Relaxed point defects in SiC (P63mc)

Each is one defect in a periodic cell, named by the atoms that it adds and removes. Nearby atoms may have rearranged, and its site needn't be the most stable one. Unless it was free, the lattice is the bulk crystal's, which may come from another functional.

Co in place of one Si atom (C32CoSi31, charge -1, atomic moments summing to 1.7 μB), loosely relaxed in r2SCAN:
64
Lattice="7.6885 2.6634 -5.0481 -1.5377 7.9901 -5.0481 7.6885 2.6634 5.0481" pbc="T T T"
C 4.615 9.779 -8.184
C 7.69 9.765 -8.177
Si 3.078 8.887 -7.552
Si 6.15 8.886 -7.552
C 4.607 6.22 -5.657
C 7.648 6.274 -5.671
C 3.088 8.878 -5.657
C 6.143 8.897 -5.657
C 9.225 8.874 -5.656
C 10.768 11.538 -5.657
Si 4.618 4.443 -5.035
Co 7.691 4.433 -5.012
Si 0.013 7.101 -5.029
Si 3.072 7.102 -5.032
Si 6.141 7.114 -5.024
Si 9.212 7.081 -5.017
Si 4.612 9.773 -5.03
Si 7.687 9.764 -5.024
Si 10.766 9.762 -5.024
Si 12.319 12.446 -5.034
C 1.535 4.437 -3.126
C 4.611 4.442 -3.134
C 10.767 4.437 -3.13
C 3.071 7.102 -3.132
C 6.145 7.107 -3.127
C 9.222 7.104 -3.125
C 12.288 7.11 -3.14
C 4.612 9.763 -3.139
C 7.685 9.755 -3.135
C 10.759 9.771 -3.13
C 13.825 9.773 -3.135
C 7.71 4.458 -3.031
Si -0.016 3.548 -2.496
Si 3.074 3.548 -2.501
Si 6.171 3.572 -2.508
Si 9.22 3.56 -2.496
Si 1.533 6.211 -2.503
Si 4.613 6.215 -2.507
Si 7.686 6.207 -2.491
Si 10.759 6.211 -2.502
Si 3.076 8.88 -2.507
Si 6.149 8.878 -2.503
Si 9.223 8.875 -2.498
Si 12.296 8.881 -2.503
C 13.786 6.202 -0.664
C 1.603 0.822 -0.631
C 3.069 3.541 -0.605
C 9.24 3.544 -0.593
C 6.143 3.557 -0.598
C 4.611 6.213 -0.61
C 7.685 6.226 -0.589
C 10.757 6.207 -0.606
C 6.157 8.875 -0.607
C 9.238 8.856 -0.603
Si 3.064 1.756 0.019
Si 4.602 4.438 0.018
Si 7.691 4.441 0.015
Si 10.768 4.436 0.025
Si 6.147 7.106 0.023
Si 9.226 7.095 0.028
C 7.688 4.436 1.915
C 10.766 4.441 1.916
Si 6.141 3.552 2.533
Si 9.226 3.539 2.562

Co in place of one Si atom (C32CoSi31, charge +1, atomic moments summing to 1.8 μB), loosely relaxed in r2SCAN:
64
Lattice="7.6885 2.6634 -5.0481 -1.5377 7.9901 -5.0481 7.6885 2.6634 5.0481" pbc="T T T"
C 4.611 9.762 -8.176
C 7.692 9.756 -8.171
Si 3.066 8.877 -7.55
Si 6.151 8.874 -7.551
C 4.603 6.221 -5.661
C 7.682 6.237 -5.699
C 3.068 8.877 -5.656
C 6.151 8.866 -5.657
C 9.222 8.874 -5.658
C 10.763 11.547 -5.655
Co 7.679 4.447 -5.025
Si 4.593 4.464 -5.015
Si -0.013 7.089 -5.002
Si 3.069 7.108 -5.02
Si 6.126 7.098 -5.017
Si 9.245 7.094 -5.006
Si 4.611 9.761 -5.024
Si 7.687 9.763 -5.022
Si 10.771 9.76 -5.016
Si 12.32 12.416 -5.012
C 1.541 4.44 -3.133
C 4.615 4.44 -3.128
C 7.722 4.417 -3.102
C 10.768 4.44 -3.115
C 3.075 7.104 -3.127
C 6.149 7.1 -3.131
C 9.226 7.103 -3.124
C 12.292 7.108 -3.134
C 4.613 9.763 -3.131
C 7.683 9.763 -3.129
C 10.758 9.768 -3.128
C 13.826 9.769 -3.141
Si 3.074 3.549 -2.501
Si 6.144 3.539 -2.508
Si 9.247 3.531 -2.488
Si 1.54 6.209 -2.504
Si 4.611 6.216 -2.501
Si 7.689 6.221 -2.511
Si 10.764 6.215 -2.497
Si 3.079 8.879 -2.501
Si 6.151 8.878 -2.504
Si 9.22 8.884 -2.503
Si 12.294 8.882 -2.508
C 1.559 0.889 -0.598
C 6.158 3.548 -0.607
C 9.234 3.545 -0.597
C 3.08 3.552 -0.607
C 4.612 6.214 -0.61
C 7.691 6.21 -0.609
C 10.763 6.22 -0.604
C 13.804 6.214 -0.632
C 6.154 8.874 -0.611
C 9.221 8.891 -0.608
Si 4.616 4.445 0.022
Si 7.694 4.437 0.008
Si 10.762 4.441 0.029
Si 6.147 7.098 0.016
Si 9.221 7.11 0.022
Si 3.09 1.795 0.054
C 7.68 4.442 1.908
C 10.76 4.443 1.924
Si 6.142 3.559 2.521
Si 9.212 3.554 2.529
Si 7.675 6.219 2.509

Co in place of one Si atom (C32CoSi31, charge -3, atomic moments summing to 1.8 μB), loosely relaxed in r2SCAN:
64
Lattice="7.6885 2.6634 -5.0481 -1.5377 7.9901 -5.0481 7.6885 2.6634 5.0481" pbc="T T T"
C 4.611 9.772 -8.187
C 7.691 9.766 -8.185
Si 3.077 8.885 -7.55
Si 6.149 8.887 -7.554
C 4.613 6.213 -5.66
C 7.682 6.324 -5.709
C 3.102 8.877 -5.657
C 6.143 8.904 -5.658
C 9.242 8.888 -5.657
C 10.764 11.521 -5.657
Si 6.182 7.095 -5.051
Si 0.007 7.137 -5.045
Si 3.078 7.1 -5.042
Si 9.19 7.082 -5.046
Si 4.615 9.772 -5.024
Si 7.695 9.76 -5.027
Si 10.764 9.764 -5.032
Si 12.3 12.468 -5.046
Co 7.683 4.439 -4.871
C 1.542 4.439 -3.141
C 4.61 4.439 -3.14
C 10.764 4.436 -3.136
C 3.073 7.103 -3.14
C 6.148 7.104 -3.141
C 9.218 7.101 -3.139
C 12.288 7.111 -3.142
C 4.615 9.761 -3.14
C 7.685 9.755 -3.14
C 10.759 9.768 -3.133
C 13.824 9.772 -3.142
C 7.691 4.438 -2.908
Si -0.005 3.55 -2.472
Si 3.075 3.552 -2.507
Si 6.167 3.563 -2.495
Si 9.209 3.56 -2.493
Si 1.533 6.21 -2.504
Si 4.619 6.211 -2.519
Si 7.686 6.194 -2.496
Si 10.754 6.211 -2.506
Si 3.077 8.883 -2.504
Si 6.15 8.877 -2.508
Si 9.22 8.871 -2.502
Si 12.3 8.878 -2.505
C 1.637 0.83 -0.655
C 13.739 6.163 -0.661
C 3.071 3.548 -0.611
C 6.122 3.548 -0.587
C 9.25 3.537 -0.588
C 4.614 6.213 -0.617
C 7.676 6.24 -0.588
C 10.737 6.207 -0.61
C 6.15 8.882 -0.611
C 9.239 8.855 -0.608
Si 3.048 1.752 0.003
Si 4.598 4.436 0.021
Si 7.685 4.44 0.004
Si 10.773 4.435 0.021
Si 6.145 7.115 0.021
Si 9.221 7.096 0.024
Si 12.321 7.078 -0.002
C 7.687 4.44 1.902
C 10.77 4.446 1.908
Si 6.149 3.555 2.577
Si 9.224 3.551 2.577

Co in place of one Si atom (C32CoSi31, charge -2, atomic moments summing to 2.5 μB), loosely relaxed in r2SCAN:
64
Lattice="7.6885 2.6634 -5.0481 -1.5377 7.9901 -5.0481 7.6885 2.6634 5.0481" pbc="T T T"
C 4.611 9.773 -8.182
C 7.69 9.768 -8.182
Si 6.149 8.887 -7.553
Si 3.079 8.885 -7.55
C 4.616 6.212 -5.656
C 7.685 6.331 -5.696
C 3.101 8.876 -5.655
C 6.144 8.902 -5.658
C 9.24 8.89 -5.656
C 10.76 11.522 -5.656
Co 7.689 4.438 -5.007
Si 0.01 7.117 -5.04
Si 3.081 7.098 -5.037
Si 6.169 7.106 -5.04
Si 9.205 7.098 -5.038
Si 4.615 9.773 -5.024
Si 7.693 9.763 -5.028
Si 10.765 9.765 -5.027
Si 12.295 12.449 -5.038
C 1.542 4.442 -3.136
C 4.61 4.439 -3.133
C 10.762 4.436 -3.133
C 3.074 7.102 -3.137
C 6.148 7.104 -3.133
C 9.219 7.101 -3.134
C 12.288 7.108 -3.137
C 4.611 9.759 -3.136
C 7.687 9.756 -3.138
C 10.761 9.767 -3.129
C 13.827 9.773 -3.137
C 7.686 4.44 -2.993
Si -0.003 3.561 -2.481
Si 3.075 3.552 -2.504
Si 6.168 3.565 -2.495
Si 9.205 3.562 -2.494
Si 1.535 6.215 -2.503
Si 4.616 6.212 -2.512
Si 7.684 6.192 -2.495
Si 10.754 6.211 -2.505
Si 3.072 8.879 -2.504
Si 6.149 8.877 -2.504
Si 9.222 8.87 -2.501
Si 12.301 8.877 -2.501
C 1.643 0.826 -0.647
C 3.072 3.549 -0.607
C 9.236 3.545 -0.586
C 6.133 3.553 -0.586
C 4.613 6.214 -0.612
C 7.678 6.229 -0.586
C 10.739 6.207 -0.61
C 13.736 6.159 -0.647
C 6.15 8.88 -0.608
C 9.24 8.856 -0.607
Si 3.067 1.758 0.008
Si 4.602 4.438 0.023
Si 7.684 4.441 0.025
Si 10.767 4.435 0.021
Si 6.146 7.111 0.023
Si 9.22 7.095 0.025
Si 12.306 7.084 0.009
C 7.685 4.44 1.926
C 10.77 4.444 1.911
Si 6.14 3.547 2.568
Si 9.234 3.546 2.568

Co in place of one Si atom (C32CoSi31, atomic moments summing to 0.9 μB), loosely relaxed in r2SCAN:
64
Lattice="7.6885 2.6634 -5.0481 -1.5377 7.9901 -5.0481 7.6885 2.6634 5.0481" pbc="T T T"
C 4.611 9.765 -8.177
C 7.692 9.758 -8.167
Si 3.071 8.88 -7.55
Si 6.151 8.877 -7.548
C 4.602 6.22 -5.66
C 7.668 6.234 -5.696
C 3.069 8.879 -5.655
C 6.148 8.875 -5.653
C 9.222 8.872 -5.653
C 10.766 11.546 -5.654
Co 7.671 4.446 -5.01
Si 4.609 4.452 -5.027
Si -0.009 7.1 -5.006
Si 3.068 7.106 -5.026
Si 6.135 7.097 -5.026
Si 9.228 7.083 -5.018
Si 4.609 9.765 -5.028
Si 7.687 9.763 -5.019
Si 10.768 9.762 -5.021
Si 12.317 12.436 -5.019
C 1.539 4.439 -3.134
C 4.615 4.44 -3.133
C 7.726 4.42 -3.073
C 10.772 4.439 -3.12
C 3.073 7.103 -3.13
C 6.15 7.1 -3.132
C 9.225 7.103 -3.128
C 12.291 7.11 -3.142
C 4.614 9.763 -3.135
C 7.684 9.764 -3.125
C 10.758 9.768 -3.129
C 13.827 9.77 -3.141
Si 9.241 3.543 -2.486
Si 3.077 3.551 -2.503
Si 6.162 3.55 -2.512
Si 1.537 6.209 -2.501
Si 4.612 6.214 -2.506
Si 7.695 6.206 -2.509
Si 10.764 6.214 -2.501
Si 3.08 8.88 -2.502
Si 6.151 8.877 -2.502
Si 9.221 8.88 -2.501
Si 12.296 8.88 -2.508
C 13.809 6.22 -0.652
C 1.552 0.879 -0.59
C 3.077 3.549 -0.608
C 9.24 3.542 -0.591
C 6.152 3.551 -0.605
C 4.611 6.215 -0.612
C 7.689 6.214 -0.603
C 10.763 6.217 -0.606
C 6.153 8.877 -0.606
C 9.222 8.882 -0.605
Si 3.073 1.784 0.042
Si 4.611 4.443 0.015
Si 7.693 4.436 0.008
Si 10.765 4.44 0.029
Si 6.146 7.102 0.016
Si 9.224 7.105 0.022
C 7.683 4.442 1.907
C 10.762 4.442 1.923
Si 6.141 3.559 2.523
Si 9.213 3.558 2.548
Si 7.676 6.217 2.525

Ga in place of one Si atom (C78GaSi77, charge -1), relaxed in r2SCAN:
156
Lattice="10.7639 2.6634 5.0481 6.1508 5.3267 -10.0961 -1.5377 7.9901 10.0961" pbc="T T T"
Si 7.681 6.22 -7.533
C 10.761 6.214 -5.651
C 4.604 6.208 -5.633
C 7.697 6.21 -5.631
Si 4.611 4.438 -5.02
Si 7.689 4.441 -5.019
Si 6.15 7.104 -5.027
Si 9.226 7.101 -5.019
Si 12.3 7.102 -5.028
C 4.616 4.436 -3.123
C 7.692 4.436 -3.122
C 6.153 7.102 -3.124
C 9.231 7.102 -3.122
C 12.302 7.102 -3.128
C 15.377 7.104 -3.128
C 7.694 9.764 -3.124
C 10.764 9.765 -3.128
C 13.842 9.764 -3.128
Si 3.074 3.549 -2.499
Si 6.153 3.55 -2.498
Si 4.615 6.214 -2.5
Si 7.69 6.214 -2.5
Si 10.768 6.214 -2.497
Si 13.844 6.218 -2.503
Si 6.152 8.879 -2.5
Si 9.23 8.877 -2.497
Si 12.307 8.88 -2.503
Si 15.385 8.882 -2.486
C 1.629 0.837 -0.639
C 6.151 3.55 -0.603
C 3.072 3.55 -0.604
C 4.614 6.215 -0.602
C 7.688 6.216 -0.604
C 10.766 6.212 -0.601
C 13.84 6.214 -0.606
C 6.151 8.878 -0.601
C 9.23 8.873 -0.603
C 12.302 8.879 -0.605
C 4.615 11.547 -0.604
C 7.699 11.524 -0.601
C 10.768 11.538 -0.603
C 13.842 11.54 -0.603
Si 3.079 1.763 0.016
Si 4.608 4.435 0.021
Si 7.686 4.44 0.023
Si 10.766 4.438 0.038
Si 3.078 7.111 0.022
Si 6.15 7.102 0.024
Si 9.228 7.101 0.023
Si 12.305 7.103 0.023
Si 4.614 9.776 0.021
Si 7.694 9.76 0.023
Si 10.766 9.762 0.024
Si 13.84 9.764 0.028
Si 6.165 12.435 0.016
Si 9.229 12.428 0.021
Si 12.306 12.427 0.022
C 3.074 1.774 1.921
C 1.534 4.439 1.92
C 4.609 4.44 1.919
C 7.683 4.442 1.911
C 10.765 4.438 1.932
C 3.076 7.104 1.919
C 6.149 7.103 1.922
C 9.222 7.106 1.911
C 12.308 7.106 1.911
C 4.613 9.767 1.92
C 7.687 9.767 1.921
C 10.764 9.764 1.922
C 13.841 9.768 1.925
C 6.151 12.432 1.921
C 9.226 12.429 1.921
C 12.302 12.426 1.92
C 15.377 12.43 1.925
C 0 1.776 2.037
Si 3.069 3.549 2.543
Si 6.148 3.554 2.548
Si 1.538 6.21 2.546
Si 4.611 6.215 2.548
Si 7.691 6.213 2.548
Si 3.076 8.879 2.546
Si 6.15 8.88 2.548
Si 4.613 11.548 2.543
Si 7.683 11.546 2.546
Si 10.762 11.541 2.547
Si 9.222 14.207 2.546
Si 9.215 3.545 2.556
Si 10.765 6.228 2.556
Si 9.223 8.878 2.55
Si 12.305 8.878 2.552
Si 13.841 11.543 2.55
Si 12.303 14.203 2.55
C 3.067 3.55 4.445
C 9.134 3.499 4.409
C 6.127 3.552 4.445
C 1.541 6.215 4.444
C 4.611 6.215 4.446
C 7.689 6.214 4.443
C 10.763 6.321 4.409
C 3.077 8.88 4.443
C 6.15 8.879 4.445
C 9.214 8.894 4.446
C 12.312 8.897 4.447
C 4.614 11.544 4.445
C 7.684 11.547 4.445
C 10.76 11.54 4.444
C 13.842 11.549 4.447
C 12.292 14.187 4.446
C -0.002 3.564 4.464
Si 1.535 4.44 5.076
Si 4.603 4.437 5.07
Si 7.683 4.425 5.063
Ga 10.763 4.44 5.083
Si 3.075 7.104 5.071
Si 6.155 7.099 5.07
Si 9.235 7.111 5.063
Si 12.291 7.112 5.063
Si 1.539 9.767 5.07
Si 4.613 9.768 5.07
Si 7.687 9.773 5.071
Si 10.762 9.765 5.069
Si 9.224 12.429 5.07
Si 12.297 12.425 5.072
Si 13.826 15.097 5.063
C 0.003 7.095 6.959
C 3.078 7.102 6.97
C 6.153 7.102 6.968
C 9.229 7.102 6.968
C 1.545 9.767 6.959
C 4.619 9.766 6.967
C 7.691 9.768 6.969
C 10.765 9.766 6.968
C 9.227 12.429 6.968
C 12.3 12.428 6.969
Si 1.538 6.212 7.599
Si 4.616 6.214 7.595
Si 7.695 6.212 7.591
Si 10.763 6.207 7.611
Si 0.013 8.871 7.604
Si 3.079 8.881 7.598
Si 6.155 8.877 7.595
Si 9.229 8.873 7.594
Si 7.692 11.541 7.601
Si 10.764 11.54 7.598
C 3.098 8.879 9.494
C 6.159 8.877 9.491
C 9.228 8.879 9.49
C 7.689 11.542 9.496
C 10.764 11.541 9.494
Si 9.227 7.105 10.125
Si 4.623 9.764 10.121
Si 7.693 9.763 10.119
Si 10.766 9.763 10.118
C 4.615 9.766 12.019
C 7.689 9.759 12.008
Si 9.227 8.883 12.645

Sc in place of one Si atom (C78ScSi77, charge -1), relaxed in r2SCAN:
156
Lattice="10.7639 2.6634 5.0481 6.1508 5.3267 -10.0961 -1.5377 7.9901 10.0961" pbc="T T T"
Si 7.687 6.217 -7.528
C 4.599 6.203 -5.628
C 7.702 6.207 -5.625
C 10.759 6.21 -5.649
Si 4.612 4.436 -5.019
Si 7.69 4.442 -5.016
Si 6.15 7.105 -5.037
Si 9.226 7.1 -5.016
Si 12.294 7.097 -5.027
C 4.62 4.435 -3.123
C 7.694 4.435 -3.119
C 6.155 7.102 -3.13
C 9.233 7.1 -3.119
C 12.302 7.1 -3.125
C 15.375 7.099 -3.129
C 7.696 9.759 -3.123
C 10.761 9.765 -3.127
C 13.837 9.762 -3.13
Si 6.156 3.549 -2.497
Si 3.079 3.55 -2.502
Si 4.619 6.214 -2.502
Si 7.69 6.215 -2.501
Si 10.769 6.21 -2.492
Si 13.844 6.214 -2.502
Si 6.154 8.876 -2.501
Si 9.231 8.874 -2.494
Si 12.304 8.879 -2.502
Si 15.381 8.879 -2.482
C 6.155 3.549 -0.603
C 3.076 3.551 -0.605
C 4.618 6.216 -0.603
C 7.69 6.217 -0.608
C 10.769 6.206 -0.592
C 13.842 6.212 -0.609
C 6.153 8.876 -0.602
C 9.235 8.865 -0.602
C 12.304 8.877 -0.605
C 7.716 11.499 -0.599
C 10.774 11.532 -0.601
C 13.845 11.538 -0.603
C 4.619 11.551 -0.605
Si 3.118 1.756 0.014
Si 4.613 4.436 0.021
Si 7.685 4.443 0.019
Si 3.09 7.122 0.024
Si 6.153 7.101 0.024
Si 9.228 7.098 0.02
Si 12.311 7.103 0.02
Si 7.701 9.746 0.026
Si 4.618 9.778 0.022
Si 10.768 9.756 0.026
Si 13.841 9.762 0.029
Si 6.191 12.413 0.014
Si 9.238 12.424 0.022
Si 12.31 12.424 0.023
Si 10.769 4.436 0.057
C 3.081 1.774 1.921
C 1.537 4.444 1.919
C 4.608 4.442 1.918
C 7.674 4.446 1.903
C 3.079 7.106 1.92
C 6.149 7.103 1.922
C 9.215 7.109 1.904
C 12.319 7.111 1.904
C 4.615 9.767 1.919
C 7.687 9.765 1.922
C 10.766 9.76 1.924
C 13.845 9.77 1.925
C 6.155 12.428 1.92
C 9.229 12.427 1.922
C 12.303 12.421 1.92
C 15.378 12.429 1.926
C 10.768 4.436 1.975
C 0.001 1.775 2.089
Si 3.069 3.55 2.543
Si 9.183 3.525 2.544
Si 1.541 6.213 2.547
Si 4.611 6.215 2.55
Si 7.69 6.213 2.546
Si 10.767 6.264 2.545
Si 3.078 8.879 2.548
Si 6.15 8.88 2.549
Si 4.615 11.546 2.542
Si 7.685 11.544 2.549
Si 10.763 11.537 2.549
Si 9.227 14.205 2.549
Si 6.143 3.555 2.551
Si 9.22 8.88 2.554
Si 12.311 8.882 2.554
Si 13.843 11.543 2.553
Si 12.303 14.195 2.554
C 9.012 3.428 4.365
C 3.057 3.548 4.445
C 6.096 3.551 4.446
C 1.545 6.215 4.444
C 4.609 6.217 4.448
C 7.687 6.212 4.442
C 10.766 6.456 4.367
C 3.079 8.881 4.443
C 6.149 8.88 4.447
C 9.199 8.914 4.449
C 12.328 8.922 4.449
C 4.615 11.545 4.445
C 10.755 11.533 4.446
C 7.681 11.551 4.447
C 13.848 11.554 4.449
C 12.277 14.16 4.45
C -0.004 3.572 4.468
Sc 10.764 4.434 4.991
Si 1.532 4.44 5.078
Si 4.586 4.438 5.072
Si 7.648 4.416 5.06
Si 3.075 7.107 5.074
Si 6.153 7.1 5.071
Si 9.224 7.139 5.061
Si 12.304 7.144 5.062
Si 1.544 9.768 5.067
Si 4.614 9.769 5.07
Si 7.679 9.784 5.075
Si 10.76 9.766 5.071
Si 9.223 12.427 5.073
Si 12.291 12.41 5.076
Si 13.805 15.07 5.062
C 0.008 7.083 6.952
C 3.079 7.103 6.973
C 6.153 7.102 6.969
C 9.226 7.105 6.966
C 1.559 9.771 6.951
C 4.625 9.766 6.966
C 7.692 9.771 6.972
C 10.765 9.765 6.971
C 9.229 12.427 6.972
C 12.3 12.423 6.973
Si 1.544 6.205 7.602
Si 4.617 6.213 7.598
Si 7.694 6.21 7.59
Si 10.763 6.211 7.615
Si 0.05 8.851 7.593
Si 3.089 8.881 7.601
Si 6.159 8.877 7.597
Si 9.229 8.873 7.594
Si 7.694 11.542 7.607
Si 10.763 11.538 7.604
C 0.217 8.76 9.414
C 3.133 8.878 9.497
C 6.17 8.874 9.491
C 9.233 8.878 9.488
C 7.694 11.542 9.506
C 10.764 11.539 9.503
Si 9.227 7.106 10.126
Si 4.643 9.764 10.125
Si 7.7 9.758 10.116
Si 10.77 9.757 10.116
C 7.69 9.747 12
C 4.621 9.766 12.023
Si 9.231 8.88 12.642

Sc in place of one Si atom (C78ScSi77, atomic moments summing to 0.6 μB), relaxed in r2SCAN:
156
Lattice="10.7639 2.6634 5.0481 6.1508 5.3267 -10.0961 -1.5377 7.9901 10.0961" pbc="T T T"
Si 7.683 6.218 -7.535
C 4.599 6.207 -5.637
C 7.698 6.21 -5.634
C 10.759 6.211 -5.649
Si 4.611 4.44 -5.022
Si 7.688 4.444 -5.017
Si 6.148 7.104 -5.035
Si 9.224 7.1 -5.017
Si 12.291 7.099 -5.023
C 4.619 4.439 -3.126
C 7.691 4.437 -3.121
C 6.153 7.102 -3.132
C 9.232 7.1 -3.122
C 12.3 7.101 -3.125
C 15.374 7.099 -3.129
C 7.693 9.759 -3.127
C 10.759 9.766 -3.127
C 13.834 9.763 -3.127
Si 6.154 3.549 -2.5
Si 3.081 3.553 -2.503
Si 4.617 6.217 -2.503
Si 7.689 6.216 -2.504
Si 10.766 6.21 -2.493
Si 13.84 6.212 -2.502
Si 6.153 8.874 -2.502
Si 9.229 8.874 -2.498
Si 12.301 8.878 -2.5
Si 15.384 8.88 -2.49
C 3.077 3.554 -0.607
C 6.153 3.551 -0.605
C 4.617 6.217 -0.605
C 7.688 6.217 -0.611
C 10.767 6.208 -0.592
C 13.84 6.215 -0.61
C 6.152 8.876 -0.604
C 9.234 8.868 -0.605
C 12.3 8.878 -0.605
C 4.615 11.548 -0.606
C 7.717 11.502 -0.605
C 10.771 11.536 -0.603
C 13.842 11.539 -0.605
Si 3.126 1.774 0.026
Si 4.614 4.443 0.022
Si 7.684 4.446 0.016
Si 10.766 4.438 0.05
Si 3.087 7.117 0.025
Si 6.152 7.102 0.022
Si 9.224 7.098 0.021
Si 12.308 7.104 0.02
Si 7.697 9.743 0.028
Si 4.616 9.769 0.024
Si 10.766 9.76 0.026
Si 13.838 9.764 0.028
Si 6.185 12.398 0.027
Si 9.237 12.425 0.026
Si 12.307 12.425 0.024
C 3.082 1.774 1.923
C 1.536 4.442 1.918
C 4.608 4.44 1.918
C 7.671 4.446 1.902
C 3.08 7.105 1.921
C 6.149 7.103 1.919
C 9.215 7.108 1.906
C 12.317 7.111 1.905
C 4.614 9.767 1.92
C 7.687 9.765 1.921
C 10.764 9.762 1.923
C 13.842 9.77 1.922
C 6.155 12.427 1.922
C 9.228 12.427 1.922
C 12.3 12.422 1.919
C 15.377 12.426 1.923
C 0.001 1.772 2.047
C 10.766 4.434 1.982
Si 9.177 3.517 2.531
Si 3.07 3.551 2.545
Si 6.142 3.551 2.55
Si 1.541 6.213 2.546
Si 4.613 6.215 2.548
Si 7.687 6.215 2.545
Si 10.768 6.267 2.549
Si 3.078 8.877 2.547
Si 6.151 8.878 2.549
Si 4.614 11.543 2.547
Si 10.763 11.536 2.549
Si 12.3 14.192 2.549
Si 9.222 8.88 2.553
Si 12.309 8.884 2.551
Si 7.688 11.541 2.551
Si 13.841 11.542 2.55
Si 9.229 14.203 2.551
C 8.983 3.419 4.36
C 3.059 3.549 4.444
C 6.099 3.55 4.444
C 1.542 6.215 4.442
C 4.608 6.216 4.445
C 7.684 6.215 4.442
C 10.763 6.439 4.375
C 3.078 8.879 4.442
C 6.147 8.882 4.444
C 9.201 8.91 4.447
C 12.324 8.917 4.446
C 4.613 11.546 4.445
C 10.754 11.535 4.445
C 7.681 11.55 4.446
C 13.845 11.551 4.447
C 12.273 14.163 4.445
C -0.004 3.565 4.458
Sc 10.764 4.409 4.945
Si 1.529 4.441 5.075
Si 4.585 4.443 5.075
Si 7.638 4.434 5.072
Si 3.074 7.106 5.072
Si 6.148 7.105 5.07
Si 9.22 7.136 5.064
Si 12.302 7.141 5.065
Si 1.544 9.771 5.062
Si 4.613 9.77 5.069
Si 7.677 9.782 5.074
Si 10.76 9.766 5.072
Si 9.222 12.428 5.075
Si 12.292 12.407 5.077
Si 13.804 15.06 5.072
C 0.006 7.079 6.95
C 1.56 9.774 6.949
C 3.078 7.102 6.97
C 6.151 7.102 6.968
C 9.225 7.103 6.965
C 4.621 9.766 6.965
C 7.689 9.77 6.971
C 10.765 9.765 6.97
C 9.227 12.427 6.972
C 12.299 12.423 6.973
Si 1.547 6.203 7.596
Si 4.616 6.213 7.596
Si 7.692 6.213 7.592
Si 10.764 6.205 7.603
Si 0.056 8.845 7.577
Si 3.09 8.877 7.596
Si 6.156 8.876 7.593
Si 9.228 8.873 7.591
Si 7.692 11.542 7.603
Si 10.761 11.538 7.601
C 0.249 8.745 9.408
C 3.127 8.876 9.492
C 6.163 8.874 9.489
C 9.229 8.876 9.484
C 7.691 11.543 9.505
C 10.763 11.54 9.503
Si 9.226 7.104 10.123
Si 4.64 9.77 10.125
Si 7.698 9.759 10.112
Si 10.765 9.757 10.11
C 7.689 9.744 11.998
C 4.619 9.765 12.02
Si 9.229 8.872 12.639

Ni in place of one Si atom (C32NiSi31, charge -2, atomic moments summing to 1.6 μB), loosely relaxed in r2SCAN:
64
Lattice="7.6885 2.6634 -5.0481 -1.5377 7.9901 -5.0481 7.6885 2.6634 5.0481" pbc="T T T"
C 4.612 9.774 -8.185
C 7.69 9.767 -8.184
Si 3.077 8.885 -7.553
Si 6.151 8.886 -7.556
C 4.615 6.213 -5.658
C 7.684 6.304 -5.707
C 3.092 8.875 -5.658
C 6.145 8.896 -5.659
C 9.239 8.885 -5.658
C 10.763 11.525 -5.658
Si 0.004 7.128 -5.042
Si 3.079 7.1 -5.037
Si 6.173 7.098 -5.045
Si 9.202 7.089 -5.042
Si 4.612 9.767 -5.024
Si 7.695 9.762 -5.028
Si 10.766 9.763 -5.029
Si 12.299 12.454 -5.043
Ni 7.667 4.444 -4.92
C 1.543 4.442 -3.138
C 4.615 4.438 -3.137
C 10.763 4.436 -3.136
C 3.075 7.102 -3.137
C 6.152 7.1 -3.137
C 9.219 7.099 -3.136
C 12.29 7.109 -3.14
C 4.613 9.759 -3.139
C 7.686 9.759 -3.139
C 10.761 9.767 -3.131
C 13.828 9.771 -3.139
C 7.697 4.436 -2.934
Si -0.003 3.554 -2.486
Si 3.077 3.551 -2.507
Si 6.168 3.56 -2.485
Si 9.214 3.558 -2.485
Si 1.534 6.213 -2.506
Si 4.618 6.211 -2.514
Si 7.689 6.196 -2.485
Si 10.757 6.21 -2.507
Si 3.074 8.882 -2.506
Si 6.152 8.877 -2.508
Si 9.22 8.873 -2.504
Si 12.301 8.878 -2.504
C 13.755 6.171 -0.662
C 1.607 0.847 -0.646
C 3.071 3.549 -0.61
C 6.128 3.546 -0.582
C 9.246 3.539 -0.585
C 4.615 6.213 -0.614
C 7.681 6.236 -0.583
C 10.744 6.209 -0.611
C 6.15 8.881 -0.611
C 9.236 8.864 -0.61
Si 3.054 1.758 0.006
Si 4.6 4.437 0.023
Si 7.685 4.441 0.012
Si 10.769 4.434 0.021
Si 6.146 7.113 0.023
Si 9.224 7.101 0.025
Si 12.314 7.084 0.002
C 7.684 4.441 1.91
C 10.769 4.444 1.909
Si 6.145 3.551 2.561
Si 9.223 3.552 2.564
